Relaxed structures from a DFT study of the Os2Al3-type Ru2Al3(110) / 8 F atoms per nm² / Os2Al3-type Ru2Al3(110) junction

They can include metastable forms and reference structures, such as a clean host or a free molecule. Learned potentials proposed many of the starting structures, and made any amorphous part.

The stack (Al63F5Ru42), relaxed in r2SCAN under constraints:
110
Lattice="7.4671 0 0 2.5361 8.3256 0 0 0 37" pbc="T T F"
Ru 6.021 0.44 6.5
Al 3.284 1.274 6.5
Al 0.634 2.081 6.5
Al 5.451 2.888 6.5
Ru 2.714 3.722 6.5
Ru 7.289 4.603 6.5
Al 4.552 5.437 6.5
Al 1.902 6.244 6.5
Al 6.719 7.051 6.5
Ru 3.982 7.885 6.5
Al 0 0 8.676
Al 4.817 0.807 8.676
Ru 2.08 1.641 8.676
Ru 6.655 2.522 8.676
Al 3.918 3.356 8.676
Al 1.268 4.163 8.676
Al 6.085 4.97 8.676
Ru 3.348 5.804 8.676
Ru 7.923 6.685 8.676
Al 5.186 7.519 8.676
Ru 6.019 0.448 10.805
Al 3.283 1.273 10.844
Al 0.645 2.082 10.844
Al 5.462 2.887 10.838
Ru 2.729 3.722 10.843
Ru 7.282 4.598 10.847
Al 6.69 7.054 10.838
Al 4.571 5.425 10.885
Al 1.903 6.234 10.858
Ru 4.003 7.864 10.853
Ru 7.93 6.713 12.946
Al 2.547 8.314 12.914
Al 4.795 0.799 12.992
Ru 2.088 1.613 13.023
Ru 6.661 2.53 13.028
Al 3.96 3.342 13
Al 1.298 4.169 12.991
Ru 3.355 5.782 13.079
Al 5.255 7.471 13.144
Al 6.161 4.974 13.155
Al 9.207 6.452 15.015
Ru 5.997 0.515 15.141
F 6.043 4.97 15.149
Al 3.321 1.078 15.191
Al 8.049 2.122 15.23
Al 5.359 2.888 15.217
Ru 2.812 3.582 15.195
Ru 3.763 7.973 15.179
Al 4.351 5.578 15.343
F 8.953 5.479 16.499
F 4.719 5.534 17.169
Al 4.753 0.521 17.342
Ru 1.992 1.596 17.347
F 6.635 7.065 17.319
Al 4.845 7.376 17.331
Al 7.386 0.054 17.415
F 7.029 4.511 17.448
Ru 6.445 2.372 17.518
Al 3.932 3.189 17.473
Al 1.258 4.011 17.539
Al 3.244 1.209 19.538
Ru 5.974 0.361 19.568
Al 8.072 1.99 19.615
Ru 2.588 3.717 19.589
Al 4.504 5.363 19.595
Al 6.653 6.991 19.633
Ru 3.922 7.815 19.587
Ru 5.226 2.883 19.71
Al 9.316 6.198 19.723
Ru 7.173 4.507 19.76
Al 4.767 0.816 21.756
Ru 2.03 1.613 21.791
Ru 6.655 2.507 21.838
Al 3.832 3.339 21.811
Al 8.676 4.162 21.823
Al 5.985 4.949 21.85
Ru 3.299 5.778 21.823
Ru 7.841 6.67 21.822
Al 5.145 7.504 21.803
Al 9.941 8.283 21.813
Ru 5.957 0.42 23.976
Al 3.24 1.243 23.972
Al 8.059 2.039 24.011
Al 5.396 2.858 23.996
Ru 2.656 3.691 23.988
Ru 7.23 4.568 23.998
Al 4.485 5.407 24.008
Al 9.306 6.221 23.989
Al 6.658 7.022 23.995
Ru 3.935 7.856 23.986
Al 4.758 0.778 26.159
Ru 2.021 1.612 26.159
Ru 6.596 2.493 26.159
Al 3.859 3.326 26.159
Al 8.676 4.134 26.159
Al 6.026 4.941 26.159
Ru 3.289 5.774 26.159
Ru 7.864 6.655 26.159
Al 5.127 7.489 26.159
Al 9.944 8.296 26.159
Ru 5.962 0.411 28.334
Al 3.225 1.245 28.334
Al 8.042 2.052 28.334
Al 5.392 2.859 28.334
Ru 2.655 3.693 28.334
Ru 7.23 4.574 28.334
Al 4.493 5.408 28.334
Al 9.31 6.215 28.334
Al 6.66 7.022 28.334
Ru 3.923 7.856 28.334

The stack (Al63F5Ru42), relaxed in r2SCAN under constraints:
110
Lattice="7.4671 0 0 2.5361 8.3256 0 0 0 37" pbc="T T F"
Ru 6.021 0.44 6.5
Al 3.284 1.274 6.5
Al 0.634 2.081 6.5
Al 5.451 2.888 6.5
Ru 2.714 3.722 6.5
Ru 7.289 4.603 6.5
Al 4.552 5.437 6.5
Al 1.902 6.244 6.5
Al 6.719 7.051 6.5
Ru 3.982 7.885 6.5
Al 0 0 8.676
Al 4.817 0.807 8.676
Ru 2.08 1.641 8.676
Ru 6.655 2.522 8.676
Al 3.918 3.356 8.676
Al 1.268 4.163 8.676
Al 6.085 4.97 8.676
Ru 3.348 5.804 8.676
Ru 7.923 6.685 8.676
Al 5.186 7.519 8.676
Al 3.277 1.276 10.843
Al 5.457 2.882 10.831
Ru 2.708 3.719 10.822
Al 6.728 7.053 10.834
Ru 3.981 7.891 10.826
Ru 6.02 0.44 10.85
Al 8.096 2.089 10.861
Ru 7.26 4.612 10.873
Al 4.563 5.434 10.859
Al 1.905 6.237 10.871
Al 7.457 0.013 13.018
Al 4.81 0.807 13.028
Ru 2.078 1.641 13.007
Ru 6.608 2.549 13.047
Al 3.932 3.338 12.958
Al 8.719 4.153 13.001
Ru 3.341 5.802 12.958
Al 5.196 7.523 12.97
Ru 7.867 6.689 13.052
Al 6.003 4.995 13.172
Ru 2.798 3.761 15.041
Al 8.065 2.061 15.129
Ru 4.013 7.849 15.066
Al 3.239 1.304 15.187
Al 9.176 6.347 15.21
Ru 5.955 0.468 15.256
Al 5.367 3.005 15.253
Ru 7.38 4.572 15.27
Al 6.545 7.005 15.261
F 3.322 5.822 15.789
F 3.158 1.324 17.091
Al 6.061 4.964 17.321
Al 7.28 0.064 17.434
Al 4.816 0.836 17.414
Ru 6.707 2.519 17.407
F 2.76 3.733 17.401
Ru 7.911 6.69 17.44
F 4.006 7.874 17.408
Al 8.567 4.227 17.476
F 4.465 5.472 17.8
Al 5.305 2.939 19.546
Ru 5.886 0.487 19.591
Ru 7.175 4.646 19.588
Al 4.444 5.476 19.636
Al 6.558 7.108 19.57
Al 7.963 2.129 19.691
Ru 2.622 3.72 19.728
Al 9.219 6.299 19.707
Ru 3.899 7.954 19.732
Al 3.205 1.305 19.779
Al 7.385 0.028 21.828
Ru 6.556 2.558 21.811
Al 3.859 3.379 21.84
Al 8.649 4.199 21.821
Al 5.999 5.002 21.816
Ru 3.272 5.832 21.841
Ru 7.818 6.723 21.816
Al 5.122 7.547 21.843
Al 4.757 0.834 21.87
Ru 1.989 1.679 21.887
Ru 5.951 0.468 24.02
Al 3.205 1.306 24.028
Al 8.017 2.116 24.017
Al 5.378 2.919 24.011
Ru 2.642 3.755 24.019
Ru 7.21 4.635 24.008
Al 4.477 5.467 24.01
Al 9.291 6.273 24.002
Al 6.645 7.081 24.015
Ru 3.909 7.912 24.021
Al 7.392 0.03 26.183
Al 4.742 0.837 26.183
Ru 2.005 1.671 26.183
Ru 6.58 2.552 26.183
Al 3.842 3.386 26.183
Al 8.66 4.193 26.183
Al 6.01 5 26.183
Ru 3.273 5.834 26.183
Ru 7.848 6.715 26.183
Al 5.11 7.549 26.183
Ru 5.946 0.471 28.359
Al 3.208 1.304 28.359
Al 8.026 2.112 28.359
Al 5.376 2.919 28.359
Ru 2.639 3.752 28.359
Ru 7.214 4.633 28.359
Al 4.476 5.467 28.359
Al 9.294 6.274 28.359
Al 6.644 7.081 28.359
Ru 3.907 7.915 28.359

The stack (Al63F5Ru42), relaxed in r2SCAN under constraints:
110
Lattice="7.4671 0 0 2.5361 8.3256 0 0 0 37" pbc="T T F"
Ru 6.021 0.44 6.5
Al 3.284 1.274 6.5
Al 0.634 2.081 6.5
Al 5.451 2.888 6.5
Ru 2.714 3.722 6.5
Ru 7.289 4.603 6.5
Al 4.552 5.437 6.5
Al 1.902 6.244 6.5
Al 6.719 7.051 6.5
Ru 3.982 7.885 6.5
Al 0 0 8.676
Al 4.817 0.807 8.676
Ru 2.08 1.641 8.676
Ru 6.655 2.522 8.676
Al 3.918 3.356 8.676
Al 1.268 4.163 8.676
Al 6.085 4.97 8.676
Ru 3.348 5.804 8.676
Ru 7.923 6.685 8.676
Al 5.186 7.519 8.676
Al 3.28 1.269 10.843
Al 5.442 2.888 10.822
Ru 2.72 3.714 10.806
Ru 7.269 4.613 10.848
Al 4.569 5.437 10.84
Ru 6.003 0.44 10.857
Al 8.095 2.08 10.856
Al 9.365 6.249 10.867
Al 6.709 7.057 10.877
Ru 3.981 7.892 10.851
Al 8.717 4.161 12.906
Al 7.441 0.005 12.997
Al 4.754 0.814 13.039
Ru 2.095 1.666 13.038
Ru 6.605 2.543 13.023
Al 3.965 3.359 12.996
Ru 3.331 5.77 12.963
Al 6.036 5.006 13.114
Ru 7.882 6.689 13.092
Al 5.131 7.513 13.097
Al 8.05 2.063 15.028
F 5.332 7.727 15.049
Al 2.067 6.288 15.088
Ru 5.95 0.472 15.23
Al 5.488 3.008 15.241
Ru 2.787 3.673 15.184
Ru 7.658 4.503 15.199
Al 3.242 1.246 15.409
Al 6.855 6.833 15.433
F 5.472 5.718 16.152
F 3.303 6.916 16.234
F 1.952 0.729 16.719
Al 0.264 0.072 17.144
Ru 6.924 2.494 17.326
Ru 4.045 3.13 17.308
Al 1.527 4.1 17.356
Ru 8.264 6.589 17.423
Al 6.283 4.896 17.52
Al 5.074 0.752 17.551
F 4.73 7.007 18.159
Al 0.966 2.045 19.4
Ru 6.692 0.263 19.474
Ru 7.808 4.462 19.543
Al 2.203 6.132 19.52
Ru 3.682 1.22 19.605
Al 5.738 2.832 19.611
Al 3.047 3.623 19.57
Ru 4.846 5.289 19.596
Al 7.049 7.002 19.644
Al 4.318 7.891 19.633
Al 5.091 0.737 21.713
Al 2.409 1.556 21.726
Ru 7.189 2.366 21.707
Ru 4.271 3.267 21.749
Al 1.527 4.096 21.741
Al 6.339 4.896 21.713
Ru 8.447 6.541 21.74
Ru 5.533 7.416 21.726
Al 3.679 5.708 21.755
Al 2.795 8.251 21.77
Ru 6.518 0.302 23.917
Ru 3.629 1.179 23.908
Al 0.894 2.013 23.911
Al 5.718 2.817 23.899
Al 3.066 3.627 23.915
Ru 7.793 4.462 23.911
Ru 4.903 5.344 23.916
Al 2.164 6.179 23.923
Al 6.983 6.982 23.911
Al 4.339 7.789 23.918
Al 5.077 0.74 26.082
Al 2.428 1.547 26.082
Ru 7.157 2.381 26.082
Ru 4.265 3.262 26.082
Al 1.528 4.095 26.082
Al 6.345 4.903 26.082
Al 3.696 5.71 26.082
Ru 8.425 6.543 26.082
Ru 5.533 7.424 26.082
Al 2.796 8.258 26.082
Ru 6.523 0.299 28.258
Ru 3.631 1.18 28.258
Al 0.894 2.014 28.258
Al 5.711 2.821 28.258
Al 3.062 3.628 28.258
Ru 7.791 4.462 28.258
Ru 4.899 5.343 28.258
Al 2.162 6.177 28.258
Al 6.979 6.984 28.258
Al 4.33 7.791 28.258

The stack (Al63F5Ru42), relaxed in r2SCAN under constraints:
110
Lattice="7.4671 0 0 2.5361 8.3256 0 0 0 37" pbc="T T F"
Ru 6.021 0.44 6.5
Al 3.284 1.274 6.5
Al 0.634 2.081 6.5
Al 5.451 2.888 6.5
Ru 2.714 3.722 6.5
Ru 7.289 4.603 6.5
Al 4.552 5.437 6.5
Al 1.902 6.244 6.5
Al 6.719 7.051 6.5
Ru 3.982 7.885 6.5
Al 0 0 8.676
Al 4.817 0.807 8.676
Ru 2.08 1.641 8.676
Ru 6.655 2.522 8.676
Al 3.918 3.356 8.676
Al 1.268 4.163 8.676
Al 6.085 4.97 8.676
Ru 3.348 5.804 8.676
Ru 7.923 6.685 8.676
Al 5.186 7.519 8.676
Ru 6.02 0.423 10.819
Al 3.275 1.275 10.834
Al 0.643 2.08 10.839
Al 5.462 2.881 10.845
Ru 2.728 3.721 10.848
Ru 7.29 4.597 10.848
Al 6.689 7.051 10.839
Al 4.553 5.43 10.864
Al 1.9 6.235 10.863
Ru 4 7.869 10.856
Al 2.565 8.32 12.941
Al 4.781 0.855 12.966
Ru 2.095 1.623 13.032
Ru 6.68 2.512 13.034
Al 3.952 3.352 13.024
Al 1.31 4.147 12.977
Ru 7.909 6.757 12.963
Al 6.124 4.954 13.052
Ru 3.351 5.792 13.083
Al 5.237 7.491 13.116
F 6.1 4.92 15.069
Ru 5.969 0.54 15.16
Al 3.34 1.127 15.2
Al 5.454 2.945 15.242
Ru 2.839 3.631 15.213
Al 1.937 6.268 15.178
F 7.687 6.767 15.163
Ru 3.797 7.945 15.201
Al 8.095 2.127 15.274
Al 4.436 5.573 15.348
F 8.852 5.454 16.712
F 4.969 5.538 17.131
Al 4.926 7.378 17.334
Al 7.46 0.098 17.415
Al 4.792 0.693 17.442
Ru 2.127 1.578 17.376
Al 3.99 3.31 17.443
F 6.743 7.136 17.428
Ru 6.61 2.465 17.509
Al 8.651 3.938 17.632
Al 6.795 6.904 19.52
Ru 6.077 0.332 19.617
Al 3.296 1.126 19.599
Al 0.69 1.958 19.626
Ru 5.301 2.821 19.641
Ru 2.727 3.656 19.609
Al 4.619 5.344 19.592
Ru 3.963 7.771 19.582
Ru 7.265 4.423 19.697
Al 1.929 6.112 19.706
Al 4.838 0.733 21.786
Ru 2.105 1.548 21.8
Ru 6.702 2.424 21.822
Al 3.931 3.268 21.819
Al 1.291 4.094 21.8
Al 6.071 4.881 21.834
Ru 3.391 5.711 21.81
Ru 7.924 6.599 21.794
Al 5.239 7.429 21.756
Al 2.56 8.212 21.825
Ru 6.042 0.349 23.979
Al 3.316 1.178 23.976
Al 0.668 1.975 23.997
Al 5.478 2.792 23.991
Ru 2.736 3.626 23.979
Ru 7.312 4.501 23.983
Al 4.568 5.339 23.998
Al 1.921 6.152 23.974
Al 6.738 6.954 23.976
Ru 4.022 7.787 23.971
Al 4.839 0.712 26.149
Ru 2.102 1.546 26.149
Ru 6.677 2.427 26.149
Al 3.94 3.261 26.149
Al 1.29 4.068 26.149
Al 6.107 4.875 26.149
Ru 3.37 5.709 26.149
Ru 7.945 6.59 26.149
Al 5.208 7.423 26.149
Al 2.558 8.231 26.149
Ru 6.043 0.345 28.325
Al 3.306 1.179 28.325
Al 0.656 1.986 28.325
Al 5.473 2.793 28.325
Ru 2.736 3.627 28.325
Ru 7.311 4.508 28.325
Al 4.574 5.342 28.325
Al 1.924 6.149 28.325
Al 6.741 6.956 28.325
Ru 4.004 7.79 28.325

The stack (Al60F5Ru40), relaxed in r2SCAN under constraints:
105
Lattice="7.4671 0 0 2.5361 8.3256 0 0 0 37" pbc="T T F"
Ru 6.021 0.44 6.5
Al 3.284 1.274 6.5
Al 0.634 2.081 6.5
Al 5.451 2.888 6.5
Ru 2.714 3.722 6.5
Ru 7.289 4.603 6.5
Al 4.552 5.437 6.5
Al 1.902 6.244 6.5
Al 6.719 7.051 6.5
Ru 3.982 7.885 6.5
Al 0 0 8.676
Al 4.817 0.807 8.676
Ru 2.08 1.641 8.676
Ru 6.655 2.522 8.676
Al 3.918 3.356 8.676
Al 1.268 4.163 8.676
Al 6.085 4.97 8.676
Ru 3.348 5.804 8.676
Ru 7.923 6.685 8.676
Al 5.186 7.519 8.676
Al 5.483 2.887 10.82
Ru 2.699 3.727 10.817
Al 4.549 5.429 10.833
Al 6.712 7.045 10.84
Ru 3.983 7.876 10.834
Ru 5.974 0.452 10.869
Al 3.321 1.264 10.869
Al 0.634 2.06 10.853
Ru 7.29 4.61 10.858
Al 9.365 6.263 10.854
Al 7.453 0.013 12.908
Al 3.955 3.337 12.904
Ru 2.054 1.661 12.988
Al 8.71 4.181 13.003
Al 6.034 5.015 13.048
Al 5.181 7.557 12.997
Ru 6.611 2.537 13.077
Ru 3.39 5.809 13.051
Ru 7.891 6.721 13.06
Al 4.723 0.851 13.275
Al 0.755 2.128 15.108
Ru 2.896 3.613 15.093
Al 1.915 6.042 15.078
Ru 6.347 0.357 15.192
Ru 7.228 4.548 15.185
Ru 5.142 2.813 15.264
Al 4.611 5.488 15.333
Al 6.951 7.078 15.339
F 5.181 7.304 15.585
Al 4.92 0.869 17.24
Al 1.458 4.091 17.166
F 4.649 5.58 17.239
Al 0.064 0.037 17.337
Ru 6.956 2.45 17.273
Ru 8.327 6.577 17.321
F 3.24 1.056 17.391
Al 6.296 4.907 17.412
Al 6.875 7.031 19.248
Al 5.596 2.869 19.269
F 3.908 3.414 19.272
F 5.16 7.48 19.261
Ru 6.216 0.405 19.403
Ru 7.587 4.529 19.41
Al 0.743 2.035 19.528
Al 2.023 6.267 19.572
Al 3.642 3.456 21.187
Al 4.892 7.613 21.161
Al 4.531 0.906 21.417
Al 5.828 5.065 21.418
Ru 6.464 2.593 21.531
Ru 7.733 6.761 21.528
Al 7.256 0.08 21.693
Ru 1.861 1.725 21.682
Al 8.517 4.242 21.735
Ru 3.129 5.876 21.697
Ru 5.773 0.528 23.726
Al 5.199 2.977 23.656
Ru 7.039 4.694 23.736
Al 6.465 7.144 23.652
Al 3.123 1.337 23.757
Al 7.879 2.162 23.782
Ru 2.552 3.784 23.76
Al 4.396 5.497 23.762
Al 9.145 6.326 23.785
Ru 3.82 7.948 23.751
Al 7.272 0.072 25.907
Al 4.623 0.879 25.907
Ru 1.885 1.713 25.907
Ru 6.46 2.594 25.907
Al 3.723 3.428 25.907
Al 8.54 4.235 25.907
Al 5.891 5.042 25.907
Ru 3.153 5.876 25.907
Ru 7.728 6.757 25.907
Al 4.991 7.591 25.907
Ru 5.826 0.513 28.083
Al 3.089 1.346 28.083
Al 7.906 2.154 28.083
Al 5.257 2.961 28.083
Ru 2.519 3.794 28.083
Ru 7.094 4.675 28.083
Al 4.357 5.509 28.083
Al 9.174 6.316 28.083
Al 6.525 7.123 28.083
Ru 3.787 7.957 28.083

The stack (Al63F5Ru42, net moment 2.2 μB), relaxed in r2SCAN under constraints:
110
Lattice="7.4671 0 0 2.5361 8.3256 0 0 0 37" pbc="T T F"
Ru 6.021 0.44 6.5
Al 3.284 1.274 6.5
Al 0.634 2.081 6.5
Al 5.451 2.888 6.5
Ru 2.714 3.722 6.5
Ru 7.289 4.603 6.5
Al 4.552 5.437 6.5
Al 1.902 6.244 6.5
Al 6.719 7.051 6.5
Ru 3.982 7.885 6.5
Al 0 0 8.676
Al 4.817 0.807 8.676
Ru 2.08 1.641 8.676
Ru 6.655 2.522 8.676
Al 3.918 3.356 8.676
Al 1.268 4.163 8.676
Al 6.085 4.97 8.676
Ru 3.348 5.804 8.676
Ru 7.923 6.685 8.676
Al 5.186 7.519 8.676
Ru 6.003 0.442 10.849
Al 3.293 1.268 10.839
Al 8.092 2.07 10.846
Al 5.452 2.892 10.831
Ru 2.712 3.727 10.834
Al 4.55 5.438 10.84
Al 6.724 7.045 10.841
Ru 3.973 7.885 10.841
Ru 7.297 4.603 10.854
Al 9.368 6.255 10.85
Al 7.464 0.012 12.999
Ru 2.085 1.634 13.013
Ru 6.63 2.526 13.029
Al 3.955 3.344 12.993
Al 8.721 4.17 13.033
Al 6.084 5.002 13.022
Ru 3.373 5.818 13.048
Al 5.174 7.53 12.986
Al 4.8 0.8 13.052
Ru 7.921 6.695 13.06
Al 8.068 2.131 15.088
Ru 2.701 3.666 15.086
Al 1.905 6.172 15.144
Al 3.254 1.243 15.223
Al 4.578 5.281 15.153
Ru 6.09 0.43 15.257
Al 5.416 2.829 15.269
Ru 7.22 4.596 15.267
Al 6.92 6.999 15.357
F 5.294 7.759 15.507
F 4.56 5.634 16.915
F 3.324 1.236 17.064
Al 0.02 0.007 17.309
Al 8.7 4.213 17.273
Ru 6.885 2.467 17.398
F 2.927 3.705 17.485
Ru 8.16 6.643 17.45
Al 4.985 0.829 17.614
Al 6.117 4.937 17.613
F 4.202 7.89 17.725
Al 3.052 3.671 19.443
Ru 6.468 0.305 19.611
Al 0.848 2.063 19.572
Ru 5.549 2.901 19.571
Ru 7.757 4.521 19.575
Al 2.164 6.186 19.584
Al 4.22 7.84 19.597
Al 6.918 7.03 19.733
Ru 3.56 1.24 19.81
Ru 4.868 5.371 19.85
Ru 7.043 2.432 21.775
Al 1.46 4.122 21.776
Ru 8.357 6.572 21.809
Al 2.701 8.303 21.825
Al 4.975 0.773 21.855
Al 2.286 1.591 21.877
Ru 4.134 3.307 21.852
Al 6.264 4.948 21.877
Al 3.558 5.771 21.888
Ru 5.4 7.481 21.855
Ru 6.408 0.352 24.008
Ru 3.514 1.243 24.026
Al 0.762 2.068 24.013
Al 5.59 2.876 23.998
Al 2.924 3.684 24.019
Ru 7.687 4.507 24.002
Ru 4.777 5.385 24.029
Al 2.034 6.234 24.027
Al 6.858 7.036 24.001
Al 4.215 7.845 24.017
Al 4.955 0.793 26.183
Al 2.305 1.6 26.183
Ru 7.035 2.434 26.183
Ru 4.143 3.315 26.183
Al 1.406 4.148 26.183
Al 6.223 4.956 26.183
Al 3.573 5.763 26.183
Ru 8.303 6.596 26.183
Ru 5.411 7.477 26.183
Al 2.674 8.311 26.183
Ru 6.401 0.352 28.358
Ru 3.509 1.233 28.358
Al 0.771 2.067 28.358
Al 5.589 2.874 28.358
Al 2.939 3.681 28.358
Ru 7.669 4.515 28.358
Ru 4.777 5.396 28.358
Al 2.04 6.23 28.358
Al 6.857 7.037 28.358
Al 4.207 7.844 28.358

The stack (Al63F5Ru42, net moment 2.1 μB), relaxed in r2SCAN under constraints:
110
Lattice="7.4671 0 0 2.5361 8.3256 0 0 0 37" pbc="T T F"
Ru 6.021 0.44 6.5
Al 3.284 1.274 6.5
Al 0.634 2.081 6.5
Al 5.451 2.888 6.5
Ru 2.714 3.722 6.5
Ru 7.289 4.603 6.5
Al 4.552 5.437 6.5
Al 1.902 6.244 6.5
Al 6.719 7.051 6.5
Ru 3.982 7.885 6.5
Al 0 0 8.676
Al 4.817 0.807 8.676
Ru 2.08 1.641 8.676
Ru 6.655 2.522 8.676
Al 3.918 3.356 8.676
Al 1.268 4.163 8.676
Al 6.085 4.97 8.676
Ru 3.348 5.804 8.676
Ru 7.923 6.685 8.676
Al 5.186 7.519 8.676
Ru 6.012 0.44 10.846
Al 3.291 1.271 10.837
Al 8.096 2.075 10.85
Al 5.458 2.891 10.835
Ru 2.713 3.722 10.834
Al 4.557 5.439 10.843
Al 1.905 6.256 10.85
Al 6.726 7.048 10.841
Ru 3.976 7.89 10.842
Ru 7.295 4.606 10.858
Al 7.463 0.003 13.018
Al 4.811 0.783 13.023
Ru 2.096 1.619 13.033
Ru 6.642 2.52 13.033
Al 3.962 3.342 12.99
Al 8.726 4.157 13.029
Ru 3.366 5.808 13.029
Al 5.172 7.52 12.992
Al 6.077 4.987 13.05
Ru 7.921 6.686 13.059
Al 3.37 1.375 15.141
Al 8.097 2.123 15.099
Ru 2.745 3.753 15.08
Al 1.9 6.21 15.141
Al 4.589 5.459 15.231
Ru 6.024 0.464 15.268
Al 5.446 2.933 15.267
Ru 7.28 4.586 15.268
Al 6.919 6.994 15.366
F 5.151 7.293 15.498
F 3.227 1.087 16.903
F 4.574 5.476 17.075
Al 8.713 4.147 17.283
Al 9.99 8.316 17.307
Ru 6.858 2.426 17.4
F 2.919 3.592 17.496
Ru 8.166 6.606 17.455
Al 4.884 0.79 17.632
Al 6.186 4.868 17.614
F 4.153 7.798 17.712
Al 3.038 3.59 19.463
Ru 6.457 0.263 19.617
Al 0.837 2.011 19.569
Ru 5.537 2.836 19.579
Ru 7.759 4.474 19.583
Al 2.163 6.141 19.598
Al 4.226 7.815 19.582
Al 6.912 6.976 19.734
Ru 4.83 5.328 19.825
Ru 3.588 1.173 19.859
Ru 7.047 2.4 21.784
Al 1.462 4.093 21.791
Ru 8.354 6.536 21.818
Al 2.704 8.267 21.823
Al 4.987 0.739 21.888
Al 2.282 1.564 21.892
Ru 4.139 3.283 21.865
Al 6.258 4.918 21.864
Al 3.567 5.739 21.892
Ru 5.4 7.447 21.861
Ru 6.414 0.311 24.018
Ru 3.517 1.203 24.037
Al 0.763 2.029 24.025
Al 5.593 2.836 24.008
Al 2.927 3.644 24.03
Ru 7.687 4.469 24.01
Ru 4.779 5.345 24.039
Al 2.037 6.192 24.034
Al 6.858 6.994 24.01
Al 4.216 7.804 24.025
Al 4.96 0.753 26.194
Al 2.311 1.56 26.194
Ru 7.04 2.394 26.194
Ru 4.148 3.275 26.194
Al 1.411 4.109 26.194
Al 6.228 4.916 26.194
Al 3.579 5.723 26.194
Ru 8.308 6.557 26.194
Ru 5.416 7.438 26.194
Al 2.679 8.271 26.194
Ru 6.406 0.312 28.369
Ru 3.514 1.193 28.369
Al 0.777 2.027 28.369
Al 5.594 2.834 28.369
Al 2.945 3.641 28.369
Ru 7.674 4.475 28.369
Ru 4.782 5.356 28.369
Al 2.045 6.19 28.369
Al 6.862 6.997 28.369
Al 4.213 7.804 28.369

One of the parted halves (Al33F4Ru23), relaxed in r2SCAN with the first 20 atoms held:
60
Lattice="7.4671 0 0 2.5361 8.3256 0 0 0 37" pbc="T T F"
Al 4.955 0.793 26.183
Al 2.305 1.6 26.183
Ru 7.035 2.434 26.183
Ru 4.143 3.315 26.183
Al 1.406 4.148 26.183
Al 6.223 4.956 26.183
Al 3.573 5.763 26.183
Ru 8.303 6.596 26.183
Ru 5.411 7.477 26.183
Al 2.674 8.311 26.183
Ru 6.401 0.352 28.358
Ru 3.509 1.233 28.358
Al 0.771 2.067 28.358
Al 5.589 2.874 28.358
Al 2.939 3.681 28.358
Ru 7.669 4.515 28.358
Ru 4.777 5.396 28.358
Al 2.04 6.23 28.358
Al 6.857 7.037 28.358
Al 4.207 7.844 28.358
F 7.299 0.864 15.986
F 8.161 3.566 16.005
Al 8.644 4.719 17.227
Al 9.601 7.966 17.214
F 2.831 4.082 17.307
F 3.866 7.585 17.297
Ru 7.036 2.424 17.491
Ru 7.52 6.82 17.682
Al 4.865 1.154 17.797
Al 5.98 4.685 17.82
Al 3.054 3.681 19.21
Al 4.254 7.787 19.166
Ru 6.433 0.326 19.61
Al 0.901 2.005 19.573
Ru 5.525 2.881 19.607
Ru 7.752 4.49 19.616
Al 2.114 6.218 19.63
Ru 3.461 1.207 19.756
Ru 4.821 5.416 19.811
Al 6.851 7.042 19.958
Ru 7.06 2.424 21.744
Al 4.975 0.791 21.848
Ru 4.114 3.321 21.812
Al 1.487 4.115 21.766
Ru 8.382 6.572 21.848
Al 2.75 8.297 21.754
Al 2.288 1.602 21.896
Al 6.26 4.946 21.869
Al 3.56 5.775 21.901
Ru 5.364 7.498 21.884
Ru 6.419 0.35 23.994
Ru 3.515 1.243 24.03
Al 0.754 2.074 24.013
Al 5.585 2.874 23.977
Al 2.929 3.68 24.015
Ru 7.686 4.507 23.997
Ru 4.776 5.384 24.033
Al 2.038 6.228 24.048
Al 6.848 7.04 23.997
Al 4.195 7.852 24.028

One of the parted halves (Al33F3Ru23), relaxed in r2SCAN with the first 20 atoms held:
59
Lattice="7.4671 0 0 2.5361 8.3256 0 0 0 37" pbc="T T F"
Al 4.955 0.793 26.183
Al 2.305 1.6 26.183
Ru 7.035 2.434 26.183
Ru 4.143 3.315 26.183
Al 1.406 4.148 26.183
Al 6.223 4.956 26.183
Al 3.573 5.763 26.183
Ru 8.303 6.596 26.183
Ru 5.411 7.477 26.183
Al 2.674 8.311 26.183
Ru 6.401 0.352 28.358
Ru 3.509 1.233 28.358
Al 0.771 2.067 28.358
Al 5.589 2.874 28.358
Al 2.939 3.681 28.358
Ru 7.669 4.515 28.358
Ru 4.777 5.396 28.358
Al 2.04 6.23 28.358
Al 6.857 7.037 28.358
Al 4.207 7.844 28.358
F 7.447 0.971 15.96
F 2.733 3.916 17.229
Al 9.669 8.069 17.168
Al 8.582 4.613 17.318
F 3.919 7.641 17.321
Ru 7.061 2.499 17.546
Ru 7.634 6.829 17.678
Al 4.869 1.121 17.786
Al 6.003 4.715 17.766
Al 3.079 3.667 19.207
Al 4.232 7.802 19.202
Ru 6.45 0.324 19.621
Al 0.916 2.019 19.613
Ru 5.542 2.88 19.582
Al 2.102 6.207 19.567
Ru 7.719 4.503 19.663
Ru 3.473 1.209 19.771
Ru 4.826 5.416 19.785
Al 6.854 7.04 19.932
Al 4.979 0.794 21.85
Ru 7.046 2.423 21.754
Ru 4.11 3.325 21.819
Al 1.486 4.118 21.775
Ru 8.383 6.576 21.839
Al 2.75 8.297 21.768
Al 2.295 1.601 21.906
Al 6.249 4.95 21.873
Al 3.555 5.776 21.876
Ru 5.366 7.494 21.878
Ru 6.418 0.35 23.999
Ru 3.518 1.241 24.033
Al 0.752 2.074 24.015
Al 5.583 2.877 23.979
Al 2.93 3.68 24.015
Ru 7.684 4.508 24.001
Ru 4.773 5.387 24.031
Al 2.04 6.229 24.039
Al 6.852 7.039 23.993
Al 4.198 7.851 24.027
